Relaxed structures from a DFT study of Zr on Ge's site at the extrinsic stacking fault on (111) in Ge (Fd-3m)

They can include metastable forms, forms that only their symmetry keeps from distorting, and reference structures, such as a clean host or a free molecule. Many lattices were held, and may come from another functional. Learned potentials proposed many of the starting structures, and made any amorphous part.

A periodic cell with the fault and a point defect at one site (167 Ge and 1 Zr atoms), relaxed in r2SCAN:
168
Lattice="12.0491 -6.9566 0 0 13.9131 0 0 0 22.9983" pbc="T T T"
Ge 10.021 -3.435 2.442
Ge 4.066 -0.008 2.442
Ge 8.033 -0.002 2.433
Ge 10.013 3.435 2.44
Ge 2.029 3.521 2.442
Ge 6.021 3.473 2.437
Ge 7.984 6.947 2.441
Ge 0 6.96 2.438
Ge 4.017 6.954 2.434
Ge 2.04 10.39 2.442
Ge 6.031 10.43 2.438
Zr 0 0 2.452
Ge 6.056 -1.171 3.261
Ge 10.033 -1.13 3.261
Ge 4.016 2.316 3.262
Ge 8.01 2.295 3.261
Ge 0.001 2.477 3.316
Ge 9.905 5.715 3.313
Ge 2.016 5.827 3.261
Ge 5.994 5.785 3.261
Ge 4.042 9.249 3.262
Ge 0.002 9.275 3.261
Ge 8.035 9.271 3.261
Ge 2.146 12.671 3.313
Ge 6.028 -1.164 5.721
Ge 10.041 -1.159 5.722
Ge 4.019 2.317 5.721
Ge 8.03 2.315 5.721
Ge 2.009 5.798 5.721
Ge 6.022 5.792 5.721
Ge 0 9.271 5.72
Ge 4.019 9.27 5.722
Ge 8.031 9.273 5.72
Ge 0.001 2.354 5.756
Ge 10.01 5.777 5.755
Ge 2.041 12.733 5.755
Ge 10.041 -5.798 6.54
Ge 8.036 -2.321 6.544
Ge 2.011 1.158 6.54
Ge 6.026 1.155 6.544
Ge 10.04 1.159 6.543
Ge 4.015 4.636 6.544
Ge 2.011 8.115 6.544
Ge 6.026 8.111 6.544
Ge 0.002 11.591 6.539
Ge 8.011 4.623 6.577
Ge 0.001 4.663 6.578
Ge 4.041 11.578 6.577
Ge 8.035 -2.322 9.024
Ge 2.01 1.156 9.02
Ge 6.024 1.154 9.024
Ge 10.041 1.159 9.024
Ge 0 4.65 9.048
Ge 4.015 4.634 9.024
Ge 8.021 4.628 9.046
Ge 2.009 8.115 9.025
Ge 6.027 8.112 9.024
Ge 10.042 8.114 9.02
Ge 0.001 11.591 9.02
Ge 4.029 11.584 9.047
Ge 0.001 2.318 9.842
Ge 4.016 2.315 9.845
Ge 10.038 5.793 9.842
Ge -0.001 9.273 9.845
Ge 8.034 9.271 9.845
Ge 2.01 12.749 9.843
Ge 6.031 -1.161 9.853
Ge 10.035 -1.157 9.853
Ge 8.031 2.308 9.852
Ge 2.014 5.799 9.853
Ge 6.017 5.796 9.852
Ge 4.018 9.263 9.853
Ge 6.03 -1.159 12.302
Ge 10.038 -1.161 12.302
Ge 0.002 2.315 12.296
Ge 4.019 2.316 12.298
Ge 8.035 2.311 12.302
Ge 2.014 5.795 12.303
Ge 6.023 5.797 12.302
Ge 10.043 5.794 12.296
Ge 0.001 9.271 12.298
Ge 4.017 9.268 12.302
Ge 8.034 9.273 12.298
Ge 2.009 12.75 12.296
Ge 10.042 -3.482 13.117
Ge 4.017 -0.004 13.117
Ge 8.034 -0.003 13.13
Ge 2.009 3.474 13.117
Ge 6.028 3.476 13.114
Ge 10.041 3.475 13.117
Ge 0.001 6.95 13.114
Ge 4.017 6.953 13.13
Ge 8.033 6.953 13.116
Ge 2.009 10.431 13.117
Ge 6.023 10.433 13.115
Ge 0.001 13.909 13.118
Ge 10.041 -3.481 15.595
Ge 4.018 -0.003 15.596
Ge 8.033 -0.004 15.606
Ge 2.01 3.475 15.595
Ge 6.031 3.479 15.59
Ge 10.041 3.474 15.595
Ge 0 6.946 15.59
Ge 4.017 6.953 15.606
Ge 8.032 6.954 15.595
Ge 2.008 10.43 15.596
Ge 6.019 10.435 15.591
Ge 0 13.91 15.598
Ge 6.024 -1.162 16.422
Ge 10.043 -1.164 16.421
Ge 0.001 2.317 16.417
Ge 4.025 2.32 16.405
Ge 8.035 2.317 16.42
Ge 2.009 5.793 16.421
Ge 6.027 5.795 16.42
Ge 10.041 5.794 16.417
Ge 0.001 9.263 16.405
Ge 4.017 9.274 16.421
Ge 8.027 9.277 16.405
Ge 2.011 12.75 16.418
Ge 6.023 -1.162 18.879
Ge 10.041 -1.165 18.878
Ge 0.001 2.318 18.874
Ge 4.032 2.325 18.856
Ge 8.034 2.317 18.878
Ge 2.009 5.792 18.878
Ge 6.027 5.795 18.878
Ge 10.04 5.793 18.874
Ge 0 9.255 18.857
Ge 4.015 9.273 18.878
Ge 8.018 9.281 18.856
Ge 2.01 12.749 18.874
Ge 8.032 -2.321 19.694
Ge 2.029 1.167 19.662
Ge 6.027 1.158 19.694
Ge 10.042 1.154 19.693
Ge 0.001 4.635 19.698
Ge 4.019 4.636 19.694
Ge 8.034 4.635 19.697
Ge 2.008 8.111 19.694
Ge 6.024 8.115 19.694
Ge 10.023 8.124 19.663
Ge 0.001 11.569 19.663
Ge 4.017 11.591 19.698
Ge 2.028 1.168 22.111
Ge 10.021 8.124 22.112
Ge 0.001 11.567 22.112
Ge 8.034 -2.323 22.154
Ge 6.023 1.155 22.154
Ge 10.041 1.157 22.154
Ge 0 4.637 22.157
Ge 4.015 4.633 22.154
Ge 8.031 4.633 22.156
Ge 2.008 8.114 22.154
Ge 6.026 8.112 22.154
Ge 4.019 11.59 22.157
Ge 0.001 13.91 22.821
Ge 10.043 -3.48 22.976
Ge 4.018 -0.005 22.975
Ge 8.034 -0.003 22.972
Ge 2.008 3.476 22.975
Ge 6.023 3.474 22.976
Ge 10.04 3.475 22.974
Ge 0.001 6.956 22.976
Ge 4.017 6.953 22.972
Ge 8.033 6.952 22.975
Ge 2.011 10.432 22.975
Ge 6.028 10.43 22.976

A periodic cell with the fault and a point defect at one site (167 Ge and 1 Zr atoms), relaxed in r2SCAN:
168
Lattice="12.0491 -6.9566 0 0 13.9131 0 0 0 22.9983" pbc="T T T"
Ge 9.987 -3.369 0.015
Ge 4.138 -0.007 0.013
Ge 8.034 0.001 -0.001
Ge 9.977 3.379 0.013
Ge 2.064 3.585 0.014
Ge 7.913 6.948 0.016
Ge 4.017 6.957 -0.001
Ge 2.076 10.334 0.013
Ge 12.048 -6.956 1.956
Ge 6.026 -3.479 2.455
Ge 10.049 -3.469 2.465
Ge 4.021 -0.012 2.462
Ge 8.033 0.001 2.455
Ge 2 3.487 2.463
Ge 6.025 3.478 2.455
Ge 10.029 3.481 2.462
Ge 8.029 6.944 2.465
Ge 0 6.957 2.455
Ge 4.016 6.956 2.455
Ge 2.021 10.437 2.462
Ge 1.925 -1.11 3.144
Ge 0.001 2.222 3.146
Ge 10.126 5.846 3.146
Ge 8.036 -4.639 3.259
Ge 6.03 -1.162 3.277
Ge 10.042 -1.153 3.277
Ge 4.015 2.318 3.257
Ge 8.03 2.317 3.277
Ge 2.008 5.802 3.277
Ge 6.02 5.795 3.278
Ge 0.001 9.279 3.257
Ge 4.022 9.273 3.277
Ge 12.048 -4.665 5.635
Ge 1.985 -1.147 5.633
Ge 10.063 5.81 5.635
Ge 8.035 -4.64 5.717
Ge 6.026 -1.161 5.73
Ge 10.04 -1.158 5.73
Ge 4.013 2.317 5.715
Ge 8.03 2.317 5.73
Ge 2.007 5.799 5.73
Ge 6.022 5.795 5.73
Ge -0.001 9.278 5.715
Ge 4.018 9.274 5.729
Ge 10.051 -5.803 6.513
Ge 3.993 -2.305 6.506
Ge 8.033 -2.323 6.547
Ge 1.998 1.153 6.511
Ge 6.02 1.161 6.546
Ge 10.045 1.163 6.546
Ge 0 4.61 6.507
Ge 4.015 4.633 6.546
Ge 8.056 4.651 6.507
Ge 2.005 8.119 6.546
Ge 6.029 8.117 6.547
Ge 0 11.606 6.512
Ge 10.045 -5.8 9.001
Ge 4.004 -2.312 8.997
Ge 8.031 -2.321 9.026
Ge 2.004 1.157 8.999
Ge 6.024 1.161 9.025
Ge 10.043 1.158 9.025
Ge 0 4.623 8.998
Ge 4.018 4.636 9.025
Ge 8.045 4.645 8.998
Ge 2.006 8.115 9.025
Ge 6.025 8.118 9.026
Ge 0 11.598 8.999
Ge 2.001 -1.157 9.834
Ge 6.016 -1.162 9.836
Ge 10.046 -1.166 9.836
Ge -0.001 2.311 9.835
Ge 4.009 2.314 9.839
Ge 8.034 2.325 9.836
Ge 2.002 5.791 9.835
Ge 6.032 5.794 9.836
Ge 10.046 5.799 9.835
Ge -0.001 9.282 9.839
Ge 4.013 9.283 9.836
Ge 8.038 9.271 9.841
Ge 8.04 -4.641 12.298
Ge 2.006 -1.157 12.292
Ge 6.021 -1.162 12.293
Ge 10.047 -1.162 12.294
Ge 0.001 2.315 12.293
Ge 4.012 2.315 12.296
Ge 8.035 2.324 12.293
Ge 2.006 5.794 12.293
Ge 6.031 5.795 12.294
Ge 10.045 5.799 12.293
Ge 0.002 9.282 12.297
Ge 4.018 9.281 12.293
Ge 6.029 -3.481 13.118
Ge 10.047 -3.481 13.123
Ge 0 0 13.123
Ge 4.012 -0.003 13.121
Ge 8.033 -0.001 13.107
Ge 2.004 3.476 13.122
Ge 6.021 3.475 13.117
Ge 10.041 3.483 13.122
Ge 0.001 6.96 13.117
Ge 4.017 6.956 13.107
Ge 8.038 6.953 13.123
Ge 2.009 10.44 13.122
Ge 6.028 -3.48 15.601
Ge 10.048 -3.484 15.608
Ge 0 0 15.608
Ge 4.01 -0.003 15.606
Ge 8.034 -0.001 15.591
Ge 2.003 3.473 15.606
Ge 6.024 3.477 15.6
Ge 10.043 3.486 15.607
Ge 0.001 6.958 15.6
Ge 4.017 6.956 15.591
Ge 8.041 6.954 15.608
Ge 2.008 10.442 15.606
Ge 8.039 -4.64 16.432
Ge 2.002 -1.155 16.447
Ge 6.025 -1.158 16.418
Ge 10.042 -1.161 16.418
Ge 0.002 2.31 16.448
Ge 4.014 2.317 16.429
Ge 8.036 2.32 16.417
Ge 2.01 5.795 16.417
Ge 6.027 5.799 16.418
Ge 10.05 5.801 16.448
Ge 0.002 9.28 16.429
Ge 4.017 9.276 16.417
Ge 8.028 -4.635 18.896
Ge 2.003 -1.156 18.921
Ge 6.023 -1.16 18.875
Ge 10.043 -1.162 18.876
Ge 0 2.311 18.922
Ge 4.025 2.322 18.892
Ge 8.035 2.321 18.875
Ge 2.007 5.794 18.875
Ge 6.028 5.797 18.875
Ge 10.048 5.801 18.922
Ge 0.001 9.266 18.892
Ge 4.017 9.277 18.875
Ge 4.022 -2.321 19.709
Ge 8.032 -2.31 19.704
Ge 6.035 1.158 19.702
Ge 10.036 1.153 19.703
Ge 0.001 4.642 19.71
Ge 4.02 4.646 19.702
Ge 8.03 4.636 19.71
Ge 2.016 8.109 19.702
Ge 6.017 8.114 19.704
Ge 10.024 -5.787 19.781
Ge 2.03 1.171 19.775
Ge 0.001 11.571 19.775
Zr 0.001 0.001 22.048
Ge 4.016 -2.319 22.166
Ge 7.988 -2.277 22.158
Ge 10.031 1.1 22.158
Ge 6.083 1.18 22.157
Ge 0 4.635 22.167
Ge 8.034 4.638 22.166
Ge 4.063 4.678 22.157
Ge 2.022 8.056 22.157
Ge 5.968 8.136 22.158
Ge 9.837 -5.679 22.315
Ge 2.216 1.278 22.306
Ge 0.002 11.358 22.305
Ge 6.018 -3.473 22.994
Ge 6.032 3.483 22.994
Ge 0.001 6.947 22.994

A periodic cell with the fault and a point defect at one site (167 Ge and 1 Zr atoms), relaxed in r2SCAN:
168
Lattice="12.0491 -6.9566 0 0 13.9131 0 0 0 22.9983" pbc="T T T"
Ge 6.026 -3.478 2.437
Ge 10.042 -3.481 2.439
Ge 4.02 0.001 2.44
Ge 8.036 -0.002 2.442
Ge 2.014 3.476 2.439
Ge 6.029 3.478 2.437
Ge 10.046 3.475 2.439
Ge 0.003 6.952 2.437
Ge 4.02 6.955 2.442
Ge 8.036 6.957 2.439
Ge 2.009 10.431 2.439
Ge 0.003 -0.001 2.604
Ge 8.034 -4.638 3.257
Ge 2.034 -1.174 3.304
Ge 6.027 -1.16 3.258
Ge 10.045 -1.163 3.258
Ge 0.004 2.343 3.304
Ge 4.023 2.319 3.258
Ge 8.038 2.319 3.258
Ge 2.012 5.795 3.258
Ge 6.03 5.796 3.258
Ge 10.024 5.783 3.304
Ge 0.004 9.271 3.257
Ge 4.019 9.276 3.258
Ge 8.035 -4.639 5.716
Ge 6.029 -1.163 5.718
Ge 10.044 -1.16 5.717
Ge 4.02 2.317 5.717
Ge 8.034 2.316 5.717
Ge 2.011 5.797 5.718
Ge 6.026 5.794 5.718
Ge 0.003 9.273 5.716
Ge 4.021 9.273 5.718
Ge 2.031 -1.173 5.751
Ge 0.002 2.341 5.751
Ge 10.023 5.783 5.751
Ge 10.042 -5.798 6.542
Ge 8.038 -2.32 6.538
Ge 2.013 1.159 6.542
Ge 6.027 1.156 6.538
Ge 10.044 1.159 6.538
Ge 4.018 4.637 6.538
Ge 2.013 8.116 6.538
Ge 6.029 8.113 6.538
Ge 0.003 11.59 6.542
Ge 4.036 -2.33 6.561
Ge 8.02 4.626 6.561
Ge 0.004 4.655 6.561
Ge 10.042 -5.797 9.02
Ge 4.026 -2.324 9.034
Ge 8.036 -2.321 9.017
Ge 2.013 1.159 9.021
Ge 6.028 1.158 9.017
Ge 10.045 1.158 9.017
Ge 0.003 4.644 9.033
Ge 4.019 4.636 9.017
Ge 8.029 4.632 9.033
Ge 2.011 8.115 9.017
Ge 6.028 8.114 9.017
Ge 0.003 11.591 9.021
Ge 8.034 -4.639 9.841
Ge 2.011 -1.162 9.84
Ge 6.032 -1.159 9.842
Ge 10.039 -1.159 9.842
Ge 0.002 2.318 9.839
Ge 4.02 2.317 9.841
Ge 8.035 2.311 9.842
Ge 2.015 5.798 9.842
Ge 6.023 5.798 9.842
Ge 10.042 5.795 9.839
Ge 0.003 9.272 9.841
Ge 4.019 9.268 9.842
Ge 8.034 -4.637 12.293
Ge 2.011 -1.16 12.292
Ge 6.03 -1.157 12.292
Ge 10.041 -1.16 12.292
Ge 0.004 2.317 12.292
Ge 4.023 2.319 12.293
Ge 8.039 2.315 12.292
Ge 2.016 5.796 12.292
Ge 6.027 5.8 12.292
Ge 10.046 5.796 12.291
Ge 0.004 9.272 12.293
Ge 4.018 9.271 12.292
Ge 6.022 -3.476 13.105
Ge 10.044 -3.48 13.111
Ge 0.003 -0.001 13.114
Ge 4.02 -0.001 13.111
Ge 8.036 -0.002 13.119
Ge 2.011 3.477 13.111
Ge 6.034 3.48 13.106
Ge 10.044 3.477 13.111
Ge 0.003 6.949 13.105
Ge 4.02 6.955 13.119
Ge 8.036 6.955 13.111
Ge 2.012 10.434 13.111
Ge 6.015 -3.473 15.58
Ge 10.042 -3.48 15.589
Ge 0.002 -0.001 15.594
Ge 4.019 0 15.589
Ge 8.035 -0.002 15.596
Ge 2.012 3.477 15.589
Ge 6.039 3.484 15.58
Ge 10.045 3.476 15.589
Ge 0.003 6.942 15.579
Ge 4.019 6.956 15.596
Ge 8.035 6.957 15.589
Ge 2.01 10.433 15.589
Ge 8.022 -4.631 16.391
Ge 2.012 -1.161 16.415
Ge 6.026 -1.158 16.414
Ge 10.044 -1.163 16.414
Ge 0.003 2.319 16.415
Ge 4.034 2.326 16.391
Ge 8.039 2.318 16.414
Ge 2.012 5.794 16.414
Ge 6.03 5.798 16.414
Ge 10.043 5.796 16.415
Ge 0.003 9.258 16.391
Ge 4.017 9.275 16.414
Ge 8.011 -4.626 18.838
Ge 4.042 2.331 18.838
Ge 0.002 9.246 18.838
Ge 2.012 -1.162 18.873
Ge 6.025 -1.159 18.873
Ge 10.042 -1.163 18.873
Ge 0.002 2.319 18.873
Ge 8.036 2.317 18.872
Ge 2.011 5.794 18.872
Ge 6.028 5.797 18.873
Ge 10.041 5.794 18.873
Ge 4.016 9.274 18.873
Ge 10.012 -5.781 19.651
Ge 4.02 -2.32 19.694
Ge 8.033 -2.318 19.69
Ge 2.043 1.177 19.652
Ge 6.03 1.16 19.691
Ge 10.043 1.155 19.69
Ge 0.003 4.637 19.693
Ge 4.022 4.638 19.69
Ge 8.035 4.636 19.693
Ge 2.011 8.111 19.69
Ge 6.024 8.116 19.69
Ge 0.003 11.556 19.651
Ge 9.91 -5.722 22.094
Ge 2.143 1.234 22.095
Ge 0.004 11.438 22.093
Ge 4.016 -2.319 22.153
Ge 8.013 -2.298 22.151
Ge 10.037 1.127 22.152
Ge 6.057 1.167 22.152
Ge 0.003 4.633 22.152
Ge 8.037 4.637 22.152
Ge 4.042 4.658 22.152
Ge 2.02 8.083 22.152
Ge 5.997 8.124 22.152
Ge 6.022 -3.477 22.976
Ge 10.014 -3.441 22.972
Ge 4.066 0.005 22.973
Ge 8.035 -0.002 22.98
Ge 10.025 3.433 22.972
Ge 2.04 3.515 22.972
Ge 6.032 3.479 22.976
Ge 0.003 6.949 22.976
Ge 4.019 6.955 22.98
Ge 7.988 6.96 22.972
Ge 2.03 10.388 22.972
Zr 0.001 13.91 22.975
